Relaxed structures from a DFT study of the etch step (*Si)2(*SiF)GeF + HF(g) → (*Si)(*SiF)GeF2 + *SiH (HF breaking the Ge-Si back bond) on Si0.5Ge0.5(100)-(2×1), with one F on each dimer atom

They can include metastable forms and reference structures, such as a clean host or a free molecule. Learned potentials proposed many of the starting structures, and made any amorphous part.

A slab (F9Ge28H17Si28), relaxed in r2SCAN+rVV10 with the first 32 atoms held:
82
Lattice="11.0667 0 0 0 11.0667 0 0 0 25" pbc="T T F"
H 3.598 0.842 6.015
H 9.121 0.841 6.005
H 4.704 1.916 6.021
H 10.257 1.954 6.036
H 0.807 3.582 6.037
H 6.372 3.599 6.016
H 1.93 4.685 6.029
H 7.483 4.721 6.046
H 9.133 6.326 6.044
H 3.584 6.371 6
H 4.724 7.489 6.036
H 10.237 7.505 6.044
H 0.831 9.102 6.049
H 6.342 9.119 6.042
H 1.928 10.234 6.016
H 7.467 10.225 6.018
Ge 2.767 0 6.959
Ge 8.3 0 6.959
Si 0 2.767 6.959
Ge 5.533 2.767 6.959
Ge 2.767 5.533 6.959
Si 8.3 5.533 6.959
Si 0 8.3 6.959
Si 5.533 8.3 6.959
Si 1.383 1.383 8.343
Ge 6.917 1.383 8.343
Si 4.15 4.15 8.343
Ge 9.683 4.15 8.343
Si 1.383 6.917 8.343
Si 6.917 6.917 8.343
Ge 4.15 9.683 8.343
Ge 9.683 9.683 8.343
Si 2.728 2.805 9.673
Si 0.047 5.516 9.703
Ge 5.539 5.527 9.725
Ge 2.752 8.28 9.738
Si 8.261 8.302 9.686
Si 5.544 11.054 9.716
Ge 0 0.041 9.763
Ge 8.327 2.745 9.785
Ge 4.119 1.393 11.003
Ge 9.665 6.903 10.997
Si 1.367 4.126 11.119
Si 6.933 4.156 11.08
Si 1.402 9.698 11.065
Si 9.707 1.398 11.215
Ge 4.159 6.917 11.205
Ge 6.91 9.672 11.151
Ge 5.544 2.768 12.412
Si 8.285 5.54 12.38
Ge 11.059 8.324 12.387
Si 2.767 11.059 12.377
Ge 8.331 0 12.619
Si 0.031 2.766 12.552
Ge 2.729 5.487 12.593
Si 5.537 8.31 12.606
Si 1.418 1.299 13.818
Si 6.949 6.849 13.835
Si 4.112 9.762 13.83
Ge 9.659 4.216 13.861
Ge 1.304 6.95 13.936
Si 9.769 9.649 13.903
Ge 6.84 1.39 13.975
Ge 4.205 4.108 13.963
Ge 8.819 7.767 15.031
Si 5.001 0.424 15.14
Ge 3.26 2.166 15.1
Ge 7.764 3.328 15.128
Si 6.042 5.098 15.124
Si 10.548 6.019 15.146
Ge 2.255 8.886 15.069
Si 0.487 10.61 15.084
F 8.169 10.795 16.15
F 5.7 5.544 16.616
H 8.156 9.961 16.593
F 0.151 11.017 16.587
F 5.299 11.051 16.64
F 2.756 2.553 16.724
F 10.88 5.631 16.653
F 8.319 8.304 16.662
F 2.722 8.505 16.707
F 8.233 3.015 16.774

A slab (F9Ge28H17Si28), relaxed in r2SCAN+rVV10 with the first 32 atoms held:
82
Lattice="11.0667 0 0 0 11.0667 0 0 0 25" pbc="T T F"
H 3.598 0.842 6.015
H 9.121 0.841 6.005
H 4.704 1.916 6.021
H 10.257 1.954 6.036
H 0.807 3.582 6.037
H 6.372 3.599 6.016
H 1.93 4.685 6.029
H 7.483 4.721 6.046
H 9.133 6.326 6.044
H 3.584 6.371 6
H 4.724 7.489 6.036
H 10.237 7.505 6.044
H 0.831 9.102 6.049
H 6.342 9.119 6.042
H 1.928 10.234 6.016
H 7.467 10.225 6.018
Ge 2.767 0 6.959
Ge 8.3 0 6.959
Si 0 2.767 6.959
Ge 5.533 2.767 6.959
Ge 2.767 5.533 6.959
Si 8.3 5.533 6.959
Si 0 8.3 6.959
Si 5.533 8.3 6.959
Si 1.383 1.383 8.343
Ge 6.917 1.383 8.343
Si 4.15 4.15 8.343
Ge 9.683 4.15 8.343
Si 1.383 6.917 8.343
Si 6.917 6.917 8.343
Ge 4.15 9.683 8.343
Ge 9.683 9.683 8.343
Si 2.724 2.806 9.668
Si 0.046 5.519 9.706
Ge 5.538 5.531 9.721
Ge 2.748 8.281 9.742
Si 8.263 8.299 9.686
Si 5.548 11.05 9.716
Ge 0.005 0.039 9.764
Ge 8.329 2.742 9.785
Ge 4.11 1.387 10.989
Ge 9.666 6.907 11.007
Si 1.37 4.128 11.12
Si 6.934 4.16 11.069
Si 1.394 9.694 11.078
Si 9.713 1.395 11.213
Ge 4.162 6.92 11.205
Ge 6.917 9.667 11.154
Ge 5.525 2.779 12.38
Si 8.281 5.537 12.381
Ge 11.044 8.334 12.415
Si 2.773 11.054 12.378
Si 0.038 2.76 12.549
Ge 2.73 5.493 12.592
Si 5.545 8.305 12.611
Ge 8.347 11.056 12.619
Si 1.43 1.299 13.816
Si 6.969 6.856 13.844
Si 4.125 9.761 13.834
Ge 6.831 1.398 13.913
Ge 9.679 4.225 13.854
Ge 1.309 6.953 13.941
Ge 4.212 4.113 13.958
Si 9.767 9.659 13.957
Si 5.02 0.437 15.122
Ge 3.272 2.17 15.094
Ge 7.757 3.327 15.061
Si 6.047 5.107 15.125
Si 10.548 6.033 15.148
Ge 8.81 7.777 15.094
Ge 2.268 8.886 15.073
Si 0.511 10.62 15.104
F 8.515 0.31 16.163
F 5.382 0.032 16.618
H 8.481 1.139 16.613
F 5.707 5.512 16.627
F 10.884 5.606 16.646
F 0.251 11.048 16.616
F 2.776 2.555 16.721
F 8.225 2.799 16.703
F 8.306 8.126 16.724
F 2.736 8.502 16.709

A slab (F9Ge28H17Si28), relaxed in r2SCAN+rVV10 with the first 32 atoms held:
82
Lattice="11.0667 0 0 0 11.0667 0 0 0 25" pbc="T T F"
H 3.598 0.842 6.015
H 9.121 0.841 6.005
H 4.704 1.916 6.021
H 10.257 1.954 6.036
H 0.807 3.582 6.037
H 6.372 3.599 6.016
H 1.93 4.685 6.029
H 7.483 4.721 6.046
H 9.133 6.326 6.044
H 3.584 6.371 6
H 4.724 7.489 6.036
H 10.237 7.505 6.044
H 0.831 9.102 6.049
H 6.342 9.119 6.042
H 1.928 10.234 6.016
H 7.467 10.225 6.018
Ge 2.767 0 6.959
Ge 8.3 0 6.959
Si 0 2.767 6.959
Ge 5.533 2.767 6.959
Ge 2.767 5.533 6.959
Si 8.3 5.533 6.959
Si 0 8.3 6.959
Si 5.533 8.3 6.959
Si 1.383 1.383 8.343
Ge 6.917 1.383 8.343
Si 4.15 4.15 8.343
Ge 9.683 4.15 8.343
Si 1.383 6.917 8.343
Si 6.917 6.917 8.343
Ge 4.15 9.683 8.343
Ge 9.683 9.683 8.343
Si 2.729 2.804 9.674
Si 0.049 5.517 9.702
Ge 5.538 5.529 9.724
Ge 2.749 8.282 9.74
Si 8.261 8.302 9.685
Si 5.545 11.054 9.716
Ge 0.003 0.039 9.765
Ge 8.329 2.741 9.782
Ge 4.114 1.387 11.004
Ge 9.664 6.902 10.995
Si 1.371 4.129 11.119
Si 6.934 4.153 11.07
Si 1.401 9.699 11.076
Si 9.712 1.4 11.213
Ge 4.162 6.926 11.205
Ge 6.904 9.665 11.151
Ge 5.534 2.777 12.401
Si 8.283 5.534 12.369
Ge 11.054 8.32 12.397
Si 2.776 11.05 12.391
Si 0.036 2.767 12.549
Ge 2.732 5.495 12.591
Si 5.535 8.312 12.616
Ge 8.331 11.064 12.61
Si 1.427 1.305 13.814
Si 6.958 6.848 13.819
Ge 9.667 4.222 13.851
Ge 1.311 6.955 13.945
Si 9.769 9.657 13.916
Si 4.125 9.763 13.861
Ge 6.837 1.4 13.951
Ge 4.211 4.122 13.965
Ge 8.816 7.763 15.028
Si 5.008 0.447 15.146
Ge 3.264 2.18 15.096
Ge 7.769 3.331 15.105
Si 6.056 5.107 15.122
Si 10.552 6.022 15.145
Ge 2.262 8.887 15.089
Si 0.498 10.62 15.084
F 5.755 8.429 16.04
H 6.565 8.396 16.527
F 5.738 5.517 16.628
F 0.134 11.047 16.578
F 5.357 0.108 16.661
F 2.759 2.561 16.721
F 8.237 2.959 16.743
F 10.868 5.627 16.654
F 8.21 8.185 16.657
F 2.661 8.503 16.739

A slab (F9Ge28H17Si28), relaxed in r2SCAN+rVV10 with the first 32 atoms held:
82
Lattice="11.0667 0 0 0 11.0667 0 0 0 25" pbc="T T F"
H 3.598 0.842 6.015
H 9.121 0.841 6.005
H 4.704 1.916 6.021
H 10.257 1.954 6.036
H 0.807 3.582 6.037
H 6.372 3.599 6.016
H 1.93 4.685 6.029
H 7.483 4.721 6.046
H 9.133 6.326 6.044
H 3.584 6.371 6
H 4.724 7.489 6.036
H 10.237 7.505 6.044
H 0.831 9.102 6.049
H 6.342 9.119 6.042
H 1.928 10.234 6.016
H 7.467 10.225 6.018
Ge 2.767 0 6.959
Ge 8.3 0 6.959
Si 0 2.767 6.959
Ge 5.533 2.767 6.959
Ge 2.767 5.533 6.959
Si 8.3 5.533 6.959
Si 0 8.3 6.959
Si 5.533 8.3 6.959
Si 1.383 1.383 8.343
Ge 6.917 1.383 8.343
Si 4.15 4.15 8.343
Ge 9.683 4.15 8.343
Si 1.383 6.917 8.343
Si 6.917 6.917 8.343
Ge 4.15 9.683 8.343
Ge 9.683 9.683 8.343
Si 2.723 2.806 9.671
Si 0.037 5.52 9.706
Ge 5.545 5.528 9.73
Si 8.259 8.296 9.689
Si 5.546 11.041 9.714
Ge 0.008 0.034 9.756
Ge 8.319 2.77 9.773
Ge 2.763 8.275 9.751
Ge 4.11 1.375 10.983
Ge 9.639 6.886 11.015
Si 1.364 4.137 11.116
Si 6.938 4.17 11.099
Si 1.391 9.681 11.076
Si 9.72 1.432 11.159
Ge 4.194 6.924 11.232
Ge 6.914 9.662 11.16
Ge 5.519 2.763 12.376
Si 8.288 5.533 12.446
Ge 11.023 8.314 12.395
Si 2.773 11.039 12.372
Ge 8.336 0.067 12.534
Si 0.033 2.757 12.537
Ge 2.723 5.502 12.584
Si 5.583 8.301 12.677
Si 1.43 1.294 13.797
Si 4.11 9.751 13.847
Si 9.789 9.771 13.812
Ge 6.829 1.396 13.919
Ge 4.167 4.073 13.923
Ge 9.66 4.158 13.887
Ge 1.296 6.972 13.929
Si 6.951 6.788 13.956
H 8.852 8.964 14.627
Si 5.012 0.428 15.114
Ge 3.256 2.152 15.085
Ge 7.724 3.291 15.148
Ge 2.238 8.901 15.086
Si 0.484 10.647 15.08
Si 5.951 5.019 15.151
Si 10.72 5.842 15.204
Ge 8.644 7.011 15.717
F 0.103 0.011 16.563
F 5.385 0.015 16.605
F 0.251 5.272 16.565
F 5.409 5.44 16.585
F 2.756 2.538 16.707
F 8.19 2.778 16.738
F 2.684 8.512 16.724
F 8.074 5.733 16.795
F 8.628 8.342 16.822

A slab (F9Ge28H17Si28), relaxed in r2SCAN+rVV10 with the first 32 atoms held:
82
Lattice="11.0667 0 0 0 11.0667 0 0 0 25" pbc="T T F"
H 3.598 0.842 6.015
H 9.121 0.841 6.006
H 4.704 1.916 6.021
H 10.257 1.954 6.036
H 0.807 3.582 6.037
H 6.372 3.599 6.017
H 1.93 4.685 6.029
H 7.483 4.721 6.046
H 9.133 6.326 6.044
H 3.584 6.371 6
H 4.724 7.488 6.036
H 10.237 7.505 6.044
H 0.831 9.102 6.049
H 6.342 9.119 6.042
H 1.928 10.234 6.017
H 7.467 10.225 6.018
Ge 2.767 0 6.959
Ge 8.3 0 6.959
Si 0 2.767 6.959
Ge 5.533 2.767 6.959
Ge 2.767 5.533 6.959
Si 8.3 5.533 6.959
Si 0 8.3 6.959
Si 5.533 8.3 6.959
Si 1.383 1.383 8.343
Ge 6.917 1.383 8.343
Si 4.15 4.15 8.343
Ge 9.683 4.15 8.343
Si 1.383 6.917 8.343
Si 6.917 6.917 8.343
Ge 4.15 9.683 8.343
Ge 9.683 9.683 8.343
Si 2.726 2.808 9.672
Si 0.046 5.525 9.706
Ge 5.546 5.521 9.715
Ge 2.726 8.292 9.729
Si 8.265 8.304 9.688
Si 5.554 11.053 9.714
Ge 0 0.035 9.771
Ge 8.334 2.73 9.796
Ge 4.127 1.394 10.987
Ge 9.677 6.925 11.011
Si 1.361 4.131 11.117
Si 6.948 4.16 11.079
Ge 4.13 6.91 11.148
Si 1.384 9.693 11.093
Si 9.708 1.37 11.243
Ge 6.91 9.662 11.158
Si 2.773 0.005 12.362
Ge 5.553 2.769 12.397
Si 8.288 5.566 12.374
Si 5.47 8.304 12.538
Ge 11.06 8.313 12.455
Si 0.025 2.776 12.55
Ge 2.749 5.487 12.572
Ge 8.338 11.02 12.677
Si 6.852 6.839 13.742
Si 1.459 1.341 13.79
Si 4.114 9.772 13.807
Ge 4.226 4.114 13.95
Ge 9.648 4.241 13.851
Ge 6.85 1.408 13.969
Ge 1.378 6.952 13.957
Si 9.83 9.655 14.02
H 7.708 7.775 14.515
Si 5.013 0.431 15.116
Ge 3.285 2.184 15.088
Ge 7.758 3.357 15.127
Si 6.029 5.124 15.128
Ge 2.289 8.921 15.106
Si 0.563 10.695 15.102
Si 10.739 5.867 15.206
Ge 9.595 7.951 15.753
F 0.214 0.186 16.55
F 0.192 5.208 16.559
F 5.67 5.577 16.609
F 5.356 11.056 16.606
F 2.781 2.565 16.71
F 2.858 8.536 16.701
F 8.235 3 16.762
F 8.224 7.933 16.807
F 10.849 8.518 16.852
